Relaxed structures from a DFT study of Si on Ru's site at the top of the slip by 1/3[-12-10] on (10-10) in Ru (P63/mmc)

They can include metastable forms and reference structures, such as a clean host or a free molecule. Learned potentials proposed many of the starting structures, and made any amorphous part.

A guest at one site (Ru143Si), relaxed in r2SCAN with the slip held:
144
Lattice="5.4086 -8.5252 0 5.4086 8.5252 0 0.2704 0 21.2724" pbc="T T T"
Ru 5.407 -5.328 0.717
Ru 2.705 -1.066 0.715
Ru 5.41 -1.066 0.717
Ru 8.113 -1.064 0.719
Ru 2.705 3.197 0.715
Ru 5.41 3.197 0.717
Ru 8.113 3.195 0.719
Ru 5.407 7.459 0.717
Ru 4.057 -3.198 1.497
Ru 6.76 -3.196 1.497
Ru 1.348 1.066 1.493
Ru 4.06 1.066 1.494
Ru 6.76 1.066 1.5
Ru 9.465 1.066 1.501
Ru 4.057 5.329 1.497
Ru 6.76 5.327 1.497
Ru 6.761 -5.326 3.049
Ru 1.353 -1.067 3.049
Ru 4.056 -1.068 3.049
Ru 4.056 3.199 3.049
Ru 4.058 -5.329 3.054
Ru 6.759 -1.065 3.054
Ru 9.466 -1.065 3.054
Ru 6.759 3.196 3.054
Ru 5.414 -7.46 3.85
Ru 2.705 -3.197 3.835
Ru 5.409 -3.197 3.838
Ru 8.114 -3.197 3.835
Ru 2.703 1.066 3.83
Ru 5.404 1.066 3.85
Ru 8.111 1.066 3.847
Ru 5.409 5.329 3.838
Ru 5.411 -5.33 5.409
Ru 2.704 -1.066 5.395
Ru 5.408 -1.064 5.412
Ru 8.111 -1.078 5.415
Ru 2.704 3.197 5.395
Ru 5.408 3.195 5.412
Ru 8.111 3.209 5.415
Ru 5.411 7.461 5.409
Ru 4.061 -3.203 6.204
Ru 6.761 -3.191 6.204
Ru 1.362 1.066 6.177
Ru 4.045 1.066 6.16
Ru 6.754 1.066 6.221
Ru 9.463 1.066 6.207
Ru 4.061 5.335 6.204
Ru 6.761 5.323 6.204
Ru 4.063 -5.33 7.681
Ru 6.794 -5.315 7.674
Ru 1.386 -1.079 7.674
Ru 4.024 -1.076 7.68
Ru 6.752 -1.065 7.684
Ru 9.472 -1.063 7.681
Ru 4.024 3.207 7.68
Ru 6.752 3.196 7.684
Si 2.708 1.066 8.497
Ru 5.413 -7.46 8.584
Ru 2.711 -3.22 8.575
Ru 5.419 -3.195 8.58
Ru 8.12 -3.174 8.575
Ru 5.362 1.066 8.604
Ru 8.116 1.066 8.571
Ru 5.419 5.327 8.58
Ru 4.318 -5.338 10.235
Ru 7.008 -5.289 10.206
Ru 1.599 -1.105 10.206
Ru 4.355 -1.118 10.231
Ru 7.035 -1.075 10.241
Ru 9.727 -1.056 10.235
Ru 4.355 3.249 10.231
Ru 7.035 3.206 10.241
Ru 2.982 1.066 10.987
Ru 5.681 -7.46 11.129
Ru 2.972 -3.204 11.13
Ru 5.677 -3.21 11.131
Ru 8.381 -3.19 11.13
Ru 5.689 1.066 11.129
Ru 8.374 1.066 11.128
Ru 5.677 5.341 11.131
Ru 5.676 -5.333 12.609
Ru 2.976 -1.063 12.564
Ru 5.683 -1.067 12.604
Ru 8.382 -1.064 12.602
Ru 2.976 3.194 12.564
Ru 5.683 3.198 12.604
Ru 8.382 3.196 12.602
Ru 5.676 7.464 12.609
Ru 4.322 -3.193 13.396
Ru 7.035 -3.203 13.396
Ru 1.628 1.066 13.367
Ru 4.324 1.066 13.364
Ru 7.033 1.066 13.396
Ru 9.734 1.066 13.389
Ru 4.322 5.324 13.396
Ru 7.035 5.334 13.396
Ru 4.327 -5.33 14.963
Ru 7.035 -5.331 14.958
Ru 1.626 -1.063 14.958
Ru 4.322 -1.063 14.957
Ru 7.032 -1.066 14.965
Ru 9.735 -1.064 14.963
Ru 4.322 3.194 14.957
Ru 7.032 3.197 14.965
Ru 5.685 -7.46 15.737
Ru 2.975 -3.195 15.746
Ru 5.679 -3.196 15.744
Ru 8.383 -3.199 15.746
Ru 2.974 1.066 15.741
Ru 5.674 1.066 15.736
Ru 8.383 1.066 15.748
Ru 5.679 5.328 15.744
Ru 5.679 -5.329 17.297
Ru 2.975 -1.065 17.299
Ru 5.679 -1.066 17.297
Ru 8.383 -1.065 17.302
Ru 2.975 3.196 17.299
Ru 5.679 3.197 17.297
Ru 8.383 3.197 17.302
Ru 5.679 7.46 17.297
Ru 4.327 -3.197 18.081
Ru 7.031 -3.197 18.082
Ru 1.623 1.066 18.078
Ru 4.328 1.066 18.079
Ru 7.03 1.066 18.081
Ru 9.736 1.066 18.082
Ru 4.327 5.329 18.081
Ru 7.031 5.328 18.082
Ru 4.328 -5.329 19.647
Ru 7.032 -5.328 19.646
Ru 1.623 -1.065 19.646
Ru 4.326 -1.066 19.646
Ru 7.03 -1.065 19.647
Ru 9.736 -1.065 19.647
Ru 4.326 3.197 19.646
Ru 7.03 3.196 19.647
Ru 5.681 -7.46 20.423
Ru 2.975 -3.197 20.422
Ru 5.679 -3.197 20.422
Ru 8.383 -3.197 20.422
Ru 2.975 1.066 20.422
Ru 5.676 1.066 20.423
Ru 8.383 1.066 20.42
Ru 5.679 5.328 20.422

A guest at one site (Ru143Si), relaxed in r2SCAN with the slip held:
144
Lattice="5.4086 -8.5252 0 5.4086 8.5252 0 0.2704 0 21.2724" pbc="T T T"
Ru 5.408 -5.328 0.714
Ru 2.705 -1.067 0.718
Ru 5.408 -1.065 0.717
Ru 8.114 -1.064 0.718
Ru 2.706 3.197 0.716
Ru 5.408 3.197 0.719
Ru 8.112 3.197 0.72
Ru 5.408 7.459 0.717
Ru 4.055 -3.199 1.501
Ru 6.761 -3.197 1.5
Ru 1.352 1.066 1.5
Ru 4.058 1.067 1.499
Ru 6.76 1.066 1.5
Ru 9.464 1.068 1.501
Ru 4.058 5.327 1.499
Ru 6.76 5.327 1.5
Ru 4.068 -5.328 3.068
Ru 6.76 -5.328 3.061
Ru 1.354 -1.066 3.054
Ru 4.057 -1.065 3.054
Ru 6.762 -1.065 3.054
Ru 9.465 -1.066 3.054
Ru 4.044 3.197 3.067
Ru 6.759 3.197 3.051
Ru 5.411 -7.461 3.836
Ru 2.705 -3.198 3.835
Ru 5.411 -3.195 3.836
Ru 8.111 -3.194 3.839
Ru 2.702 1.062 3.839
Ru 5.407 1.068 3.836
Ru 8.114 1.067 3.835
Ru 5.407 5.326 3.836
Ru 5.387 -5.328 5.4
Ru 2.708 -1.073 5.411
Ru 5.407 -1.063 5.404
Ru 8.116 -1.058 5.411
Ru 2.729 3.197 5.389
Ru 5.407 3.197 5.423
Ru 8.107 3.197 5.408
Ru 5.407 7.457 5.404
Ru 4.055 -3.195 6.201
Ru 6.762 -3.199 6.222
Ru 1.353 1.068 6.222
Ru 4.059 1.06 6.201
Ru 6.759 1.057 6.206
Ru 9.463 1.064 6.201
Ru 4.059 5.334 6.201
Ru 6.759 5.336 6.206
Ru 4.046 -5.328 7.674
Si 6.769 -5.328 7.659
Ru 1.344 -1.054 7.687
Ru 4.082 -1.072 7.675
Ru 6.753 -1.077 7.687
Ru 9.491 -1.059 7.675
Ru 4.015 3.197 7.686
Ru 6.769 3.197 7.672
Ru 5.404 -7.415 8.573
Ru 2.698 -3.176 8.564
Ru 5.404 -3.241 8.573
Ru 8.135 -3.129 8.554
Ru 2.727 0.998 8.554
Ru 8.106 1.044 8.564
Ru 5.398 1.082 8.568
Ru 5.398 5.312 8.568
Ru 7.007 -5.328 10.137
Ru 4.323 -5.328 10.236
Ru 1.626 -1.076 10.233
Ru 4.326 -1.079 10.226
Ru 7.034 -1.055 10.233
Ru 9.734 -1.052 10.226
Ru 4.349 3.197 10.237
Ru 7.032 3.197 10.231
Ru 5.681 -7.459 11.117
Ru 2.974 -3.197 11.123
Ru 5.681 -3.197 11.117
Ru 8.384 -3.201 11.106
Ru 2.975 1.07 11.106
Ru 5.678 1.069 11.122
Ru 8.382 1.066 11.123
Ru 5.678 5.325 11.122
Ru 5.68 -5.328 12.591
Ru 2.974 -1.063 12.592
Ru 5.681 -1.067 12.59
Ru 8.382 -1.068 12.592
Ru 2.968 3.197 12.565
Ru 5.681 3.197 12.6
Ru 8.383 3.197 12.593
Ru 5.681 7.461 12.59
Ru 4.327 -3.195 13.388
Ru 7.033 -3.2 13.388
Ru 1.624 1.069 13.388
Ru 4.324 1.066 13.383
Ru 7.032 1.064 13.391
Ru 9.736 1.063 13.388
Ru 4.324 5.328 13.383
Ru 7.032 5.33 13.391
Ru 4.331 -5.328 14.958
Ru 7.031 -5.328 14.961
Ru 1.623 -1.066 14.96
Ru 4.327 -1.064 14.96
Ru 7.031 -1.066 14.96
Ru 9.736 -1.067 14.96
Ru 4.321 3.197 14.955
Ru 7.033 3.197 14.961
Ru 5.68 -7.46 15.744
Ru 2.976 -3.197 15.745
Ru 5.68 -3.196 15.744
Ru 8.382 -3.197 15.744
Ru 2.974 1.066 15.744
Ru 5.677 1.067 15.744
Ru 8.385 1.066 15.745
Ru 5.677 5.327 15.744
Ru 5.679 -5.328 17.297
Ru 2.974 -1.066 17.299
Ru 5.68 -1.065 17.3
Ru 8.383 -1.065 17.299
Ru 2.975 3.197 17.297
Ru 5.678 3.197 17.3
Ru 8.383 3.197 17.301
Ru 5.68 7.459 17.3
Ru 4.326 -3.197 18.081
Ru 7.031 -3.196 18.08
Ru 1.623 1.064 18.08
Ru 4.327 1.066 18.081
Ru 7.031 1.066 18.078
Ru 9.735 1.066 18.081
Ru 4.327 5.328 18.081
Ru 7.031 5.328 18.078
Ru 4.331 -5.328 19.65
Ru 7.031 -5.328 19.647
Ru 1.623 -1.067 19.645
Ru 4.327 -1.066 19.648
Ru 7.031 -1.065 19.645
Ru 9.736 -1.065 19.648
Ru 4.323 3.197 19.649
Ru 7.031 3.197 19.644
Ru 5.68 -7.461 20.422
Ru 2.976 -3.198 20.425
Ru 5.68 -3.196 20.422
Ru 8.382 -3.196 20.423
Ru 2.973 1.065 20.423
Ru 5.678 1.067 20.425
Ru 8.384 1.067 20.425
Ru 5.678 5.327 20.425

A guest at one site (Ru143Si), relaxed in r2SCAN with the slip held:
144
Lattice="5.4086 -8.5252 0 5.4086 8.5252 0 0.2704 0 21.2724" pbc="T T T"
Ru 5.408 -5.327 0.716
Ru 2.704 -1.067 0.716
Ru 5.407 -1.064 0.716
Ru 8.115 -1.064 0.717
Ru 2.704 3.198 0.716
Ru 5.407 3.195 0.716
Ru 8.115 3.196 0.717
Ru 5.408 7.458 0.716
Ru 4.057 -3.196 1.496
Ru 6.76 -3.198 1.5
Ru 1.352 1.066 1.499
Ru 4.051 1.066 1.512
Ru 6.761 1.066 1.501
Ru 9.47 1.066 1.512
Ru 4.057 5.328 1.496
Ru 6.76 5.329 1.5
Ru 4.055 -5.329 3.048
Ru 6.76 -5.328 3.046
Ru 1.352 -1.066 3.046
Ru 4.058 -1.065 3.049
Ru 9.464 -1.065 3.048
Ru 4.058 3.196 3.049
Ru 6.76 -1.069 3.054
Ru 6.76 3.201 3.054
Ru 5.415 -7.46 3.827
Ru 2.706 -3.197 3.832
Ru 5.407 -3.195 3.832
Ru 8.114 -3.196 3.832
Ru 2.699 1.066 3.826
Ru 5.405 1.066 3.841
Ru 8.116 1.066 3.839
Ru 5.407 5.327 3.832
Ru 5.409 -5.324 5.411
Ru 2.705 -1.07 5.413
Ru 5.41 -1.072 5.408
Ru 8.11 -1.072 5.406
Ru 2.705 3.201 5.413
Ru 5.41 3.203 5.408
Ru 8.11 3.204 5.406
Ru 5.409 7.456 5.411
Si 1.356 1.066 6.148
Ru 4.055 -3.197 6.202
Ru 6.76 -3.218 6.199
Ru 4.076 1.066 6.219
Ru 6.762 1.066 6.206
Ru 9.445 1.066 6.217
Ru 4.055 5.329 6.202
Ru 6.76 5.349 6.199
Ru 4.053 -5.321 7.677
Ru 6.762 -5.345 7.661
Ru 4.057 -1.076 7.677
Ru 6.763 -1.077 7.675
Ru 9.461 -1.072 7.677
Ru 1.353 -1.049 7.661
Ru 4.057 3.207 7.677
Ru 6.763 3.208 7.675
Ru 5.44 -7.46 8.552
Ru 2.699 -3.198 8.564
Ru 5.401 -3.188 8.561
Ru 8.108 -3.195 8.564
Ru 2.686 1.066 8.566
Ru 5.421 1.066 8.571
Ru 8.112 1.066 8.57
Ru 5.401 5.319 8.561
Ru 7.033 -5.366 10.228
Ru 4.321 -5.305 10.231
Ru 4.332 -1.082 10.234
Ru 7.031 -1.052 10.231
Ru 9.729 -1.089 10.231
Ru 1.624 -1.028 10.228
Ru 4.332 3.213 10.234
Ru 7.031 3.184 10.231
Ru 5.655 -7.46 11.117
Ru 2.967 -3.197 11.119
Ru 5.69 -3.198 11.118
Ru 8.375 -3.197 11.119
Ru 2.995 1.066 11.106
Ru 5.671 1.066 11.124
Ru 8.39 1.066 11.12
Ru 5.69 5.33 11.118
Ru 5.676 -5.328 12.59
Ru 2.978 -1.065 12.59
Ru 5.678 -1.066 12.597
Ru 8.384 -1.066 12.598
Ru 2.978 3.197 12.59
Ru 5.678 3.197 12.597
Ru 8.384 3.197 12.598
Ru 5.676 7.46 12.59
Ru 4.328 -3.198 13.389
Ru 7.032 -3.198 13.391
Ru 1.621 1.066 13.373
Ru 4.328 1.066 13.398
Ru 7.031 1.066 13.388
Ru 9.732 1.066 13.398
Ru 4.328 5.329 13.389
Ru 7.032 5.329 13.391
Ru 4.327 -5.328 14.963
Ru 7.031 -5.33 14.96
Ru 1.623 -1.064 14.96
Ru 4.327 -1.066 14.963
Ru 7.031 -1.067 14.964
Ru 9.735 -1.066 14.963
Ru 4.327 3.198 14.963
Ru 7.031 3.198 14.964
Ru 5.68 -7.46 15.744
Ru 2.975 -3.196 15.746
Ru 5.68 -3.197 15.746
Ru 8.383 -3.198 15.746
Ru 2.974 1.066 15.745
Ru 5.678 1.066 15.746
Ru 8.384 1.066 15.747
Ru 5.68 5.329 15.746
Ru 5.679 -5.329 17.299
Ru 2.974 -1.066 17.299
Ru 5.679 -1.065 17.301
Ru 8.384 -1.066 17.3
Ru 2.974 3.197 17.299
Ru 5.679 3.197 17.301
Ru 8.384 3.197 17.3
Ru 5.679 7.46 17.299
Ru 4.327 -3.197 18.081
Ru 7.031 -3.198 18.08
Ru 1.622 1.066 18.08
Ru 4.326 1.066 18.082
Ru 7.031 1.066 18.081
Ru 9.737 1.066 18.082
Ru 4.327 5.328 18.081
Ru 7.031 5.329 18.08
Ru 4.327 -5.329 19.647
Ru 7.031 -5.328 19.646
Ru 1.623 -1.066 19.646
Ru 4.327 -1.065 19.648
Ru 7.031 -1.065 19.648
Ru 9.736 -1.065 19.647
Ru 4.327 3.196 19.648
Ru 7.031 3.197 19.648
Ru 5.68 -7.46 20.421
Ru 2.975 -3.198 20.421
Ru 5.678 -3.196 20.421
Ru 8.384 -3.196 20.421
Ru 2.974 1.066 20.421
Ru 5.679 1.066 20.424
Ru 8.383 1.066 20.425
Ru 5.678 5.328 20.421

A guest at one site (Ru143Si), relaxed in r2SCAN with the slip held:
144
Lattice="5.4086 -8.5252 0 5.4086 8.5252 0 0.2704 0 21.2724" pbc="T T T"
Ru 5.397 -5.328 0.702
Ru 5.409 -1.066 0.711
Ru 8.113 -1.082 0.717
Ru 2.704 -1.05 0.717
Si 2.704 3.197 0.716
Ru 5.42 3.197 0.701
Ru 8.113 3.197 0.717
Ru 5.409 7.46 0.711
Ru 4.055 -3.194 1.496
Ru 6.769 -3.19 1.491
Ru 1.36 1.059 1.491
Ru 4.048 1.059 1.491
Ru 6.763 1.063 1.496
Ru 9.463 1.063 1.496
Ru 4.048 5.335 1.491
Ru 6.763 5.331 1.496
Ru 4.055 -5.328 3.049
Ru 6.763 3.197 3.049
Ru 6.772 -5.328 3.055
Ru 1.353 -1.07 3.051
Ru 4.056 -1.07 3.051
Ru 6.761 -1.061 3.051
Ru 9.464 -1.061 3.051
Ru 4.045 3.197 3.054
Ru 5.408 -7.459 3.833
Ru 2.704 -3.189 3.83
Ru 5.408 -3.197 3.833
Ru 8.113 -3.197 3.834
Ru 2.704 1.066 3.834
Ru 5.409 1.066 3.833
Ru 8.113 1.058 3.83
Ru 5.409 5.327 3.833
Ru 5.417 -5.328 5.389
Ru 2.704 -1.063 5.403
Ru 5.408 -1.066 5.406
Ru 8.113 -1.068 5.403
Ru 2.705 3.197 5.406
Ru 5.4 3.197 5.389
Ru 8.113 3.197 5.399
Ru 5.408 7.46 5.406
Ru 4.058 -3.197 6.201
Ru 6.759 -3.197 6.201
Ru 1.351 1.066 6.201
Ru 4.058 1.066 6.202
Ru 6.759 1.066 6.201
Ru 9.467 1.065 6.201
Ru 4.058 5.328 6.202
Ru 6.759 5.328 6.201
Ru 4.057 -5.328 7.669
Ru 6.76 -5.328 7.674
Ru 1.353 -1.066 7.675
Ru 4.056 -1.066 7.675
Ru 6.761 -1.066 7.675
Ru 9.464 -1.066 7.675
Ru 4.056 3.197 7.674
Ru 6.761 3.197 7.669
Ru 5.408 -7.458 8.562
Ru 2.705 -3.199 8.562
Ru 5.408 -3.198 8.562
Ru 8.112 -3.197 8.564
Ru 2.704 1.065 8.564
Ru 5.409 1.068 8.563
Ru 8.113 1.068 8.562
Ru 5.409 5.326 8.563
Ru 4.328 -5.328 10.231
Ru 7.03 -5.328 10.232
Ru 1.622 -1.065 10.233
Ru 4.328 -1.066 10.233
Ru 7.031 -1.066 10.233
Ru 9.736 -1.066 10.233
Ru 4.328 3.197 10.231
Ru 7.029 3.197 10.232
Ru 5.678 -7.459 11.121
Ru 2.975 -3.197 11.118
Ru 5.678 -3.197 11.121
Ru 8.384 -3.198 11.121
Ru 2.975 1.067 11.121
Ru 5.68 1.066 11.121
Ru 8.383 1.066 11.118
Ru 5.68 5.328 11.121
Ru 5.68 -5.328 12.596
Ru 2.975 -1.065 12.594
Ru 5.679 -1.066 12.596
Ru 8.383 -1.066 12.594
Ru 2.975 3.197 12.596
Ru 5.678 3.197 12.597
Ru 8.383 3.197 12.593
Ru 5.679 7.46 12.596
Ru 4.327 -3.197 13.391
Ru 7.032 -3.196 13.39
Ru 1.623 1.065 13.39
Ru 4.326 1.065 13.39
Ru 7.031 1.065 13.391
Ru 9.735 1.066 13.391
Ru 4.326 5.329 13.39
Ru 7.031 5.329 13.391
Ru 4.328 -5.328 14.967
Ru 7.033 -5.328 14.963
Ru 1.622 -1.067 14.964
Ru 4.327 -1.067 14.964
Ru 7.031 -1.064 14.964
Ru 9.736 -1.064 14.964
Ru 4.325 3.197 14.963
Ru 7.031 3.197 14.966
Ru 5.679 -7.457 15.748
Ru 2.975 -3.198 15.747
Ru 5.679 -3.199 15.748
Ru 8.383 -3.197 15.747
Ru 2.975 1.065 15.747
Ru 5.679 1.068 15.748
Ru 8.383 1.067 15.747
Ru 5.679 5.326 15.748
Ru 5.687 -5.328 17.319
Ru 2.975 -1.065 17.298
Ru 5.679 -1.066 17.3
Ru 8.383 -1.066 17.298
Ru 2.975 3.197 17.302
Ru 5.671 3.197 17.319
Ru 8.383 3.197 17.294
Ru 5.679 7.459 17.3
Ru 4.328 -3.197 18.08
Ru 7.032 -3.196 18.082
Ru 1.624 1.065 18.082
Ru 4.326 1.065 18.082
Ru 7.03 1.066 18.081
Ru 9.736 1.066 18.08
Ru 4.326 5.329 18.082
Ru 7.03 5.328 18.081
Ru 4.328 -5.328 19.648
Ru 1.62 -1.071 19.647
Ru 4.329 -1.07 19.647
Ru 7.029 -1.061 19.647
Ru 9.738 -1.061 19.647
Ru 7.03 3.197 19.648
Ru 7.015 -5.328 19.651
Ru 4.343 3.197 19.65
Ru 5.675 -7.469 20.422
Ru 2.975 -3.192 20.423
Ru 5.675 -3.188 20.422
Ru 8.383 -3.19 20.437
Ru 2.975 1.059 20.437
Ru 5.683 1.057 20.422
Ru 8.383 1.061 20.423
Ru 5.683 5.337 20.422

A guest at one site (Ru143Si), relaxed in r2SCAN with the slip held:
144
Lattice="5.4086 -8.5252 0 5.4086 8.5252 0 0.2704 0 21.2724" pbc="T T T"
Ru 5.415 -5.328 0.726
Ru 2.705 -1.068 0.716
Ru 5.408 -1.064 0.716
Ru 8.114 -1.063 0.716
Ru 2.698 3.197 0.725
Ru 5.409 3.197 0.713
Ru 8.113 3.197 0.713
Ru 5.408 7.457 0.716
Ru 4.055 -3.197 1.497
Ru 6.761 -3.197 1.497
Ru 1.352 1.065 1.497
Ru 4.058 1.066 1.497
Ru 6.761 1.058 1.495
Ru 9.464 1.066 1.497
Ru 4.058 5.328 1.497
Ru 6.761 5.336 1.495
Ru 4.065 -5.328 3.032
Ru 6.761 -5.328 3.05
Ru 1.352 -1.062 3.047
Ru 6.761 -1.069 3.047
Ru 4.047 3.197 3.032
Ru 6.761 3.197 3.048
Ru 4.057 -1.066 3.051
Ru 9.465 -1.065 3.051
Ru 5.408 -7.461 3.833
Ru 2.706 -3.198 3.832
Ru 5.408 -3.196 3.833
Ru 8.114 -3.196 3.833
Ru 2.705 1.064 3.833
Ru 5.407 1.067 3.831
Ru 8.114 1.067 3.832
Ru 5.407 5.327 3.831
Ru 5.407 -5.328 5.408
Ru 2.705 -1.066 5.406
Ru 5.408 -1.065 5.406
Ru 8.114 -1.065 5.406
Ru 2.706 3.197 5.408
Ru 5.41 3.197 5.403
Ru 8.111 3.197 5.405
Ru 5.408 7.459 5.406
Ru 4.056 -3.197 6.201
Ru 6.761 -3.196 6.2
Ru 1.352 1.065 6.2
Ru 4.056 1.066 6.201
Ru 6.761 1.066 6.198
Ru 9.465 1.065 6.201
Ru 4.056 5.328 6.201
Ru 6.761 5.328 6.198
Ru 4.055 -5.328 7.675
Ru 6.761 -5.328 7.674
Ru 1.352 -1.064 7.677
Ru 4.057 -1.065 7.676
Ru 6.761 -1.067 7.677
Ru 9.465 -1.066 7.676
Ru 4.057 3.197 7.675
Ru 6.76 3.197 7.675
Ru 5.409 -7.459 8.564
Ru 2.704 -3.198 8.563
Ru 5.409 -3.198 8.564
Ru 8.112 -3.198 8.565
Ru 2.703 1.067 8.565
Ru 5.409 1.067 8.565
Ru 8.113 1.066 8.563
Ru 5.409 5.327 8.565
Ru 4.328 -5.328 10.234
Ru 7.032 -5.328 10.234
Ru 1.622 -1.067 10.231
Ru 4.327 -1.066 10.233
Ru 7.03 -1.065 10.231
Ru 9.735 -1.065 10.233
Ru 4.326 3.197 10.234
Ru 7.032 3.197 10.23
Ru 5.679 -7.46 11.121
Ru 2.975 -3.198 11.121
Ru 5.679 -3.196 11.121
Ru 8.383 -3.196 11.121
Ru 2.975 1.065 11.121
Ru 5.679 1.066 11.122
Ru 8.384 1.067 11.121
Ru 5.679 5.328 11.122
Ru 5.682 -5.328 12.595
Ru 2.975 -1.066 12.596
Ru 5.678 -1.065 12.596
Ru 8.384 -1.065 12.596
Ru 2.973 3.197 12.594
Ru 5.682 3.197 12.598
Ru 8.381 3.197 12.599
Ru 5.678 7.459 12.596
Ru 4.326 -3.199 13.392
Ru 7.031 -3.196 13.392
Ru 1.623 1.065 13.392
Ru 4.328 1.068 13.392
Ru 7.031 1.066 13.391
Ru 9.735 1.068 13.392
Ru 4.328 5.326 13.392
Ru 7.031 5.328 13.391
Ru 4.337 -5.328 14.98
Ru 7.031 -5.328 14.967
Ru 1.623 -1.066 14.962
Ru 4.327 -1.065 14.962
Ru 7.031 -1.065 14.962
Ru 9.735 -1.066 14.962
Ru 4.317 3.197 14.98
Ru 7.031 3.197 14.956
Ru 5.68 -7.461 15.747
Ru 2.975 -3.197 15.746
Ru 5.68 -3.195 15.747
Ru 8.382 -3.195 15.747
Ru 2.974 1.064 15.747
Ru 5.678 1.066 15.746
Ru 8.384 1.066 15.746
Ru 5.678 5.328 15.746
Ru 5.663 -5.328 17.303
Ru 2.978 -1.071 17.299
Ru 5.676 -1.06 17.299
Ru 8.387 -1.06 17.299
Ru 2.991 3.197 17.302
Ru 5.678 3.197 17.301
Ru 8.385 3.197 17.301
Ru 5.676 7.454 17.299
Ru 4.322 -3.187 18.081
Ru 7.031 -3.189 18.092
Ru 1.623 1.058 18.092
Ru 4.332 1.056 18.081
Ru 7.031 1.061 18.083
Ru 9.731 1.056 18.081
Ru 4.332 5.338 18.081
Ru 7.031 5.333 18.083
Ru 4.314 -5.328 19.632
Si 7.031 -5.328 19.637
Ru 4.327 -1.066 19.642
Ru 7.031 -1.083 19.648
Ru 9.735 -1.066 19.642
Ru 1.623 -1.048 19.648
Ru 4.34 3.197 19.632
Ru 7.031 3.197 19.647
Ru 5.688 -7.461 20.417
Ru 2.972 -3.193 20.421
Ru 5.688 -3.196 20.417
Ru 8.375 -3.195 20.417
Ru 2.966 1.064 20.417
Ru 5.682 1.062 20.421
Ru 8.381 1.062 20.421
Ru 5.682 5.332 20.421
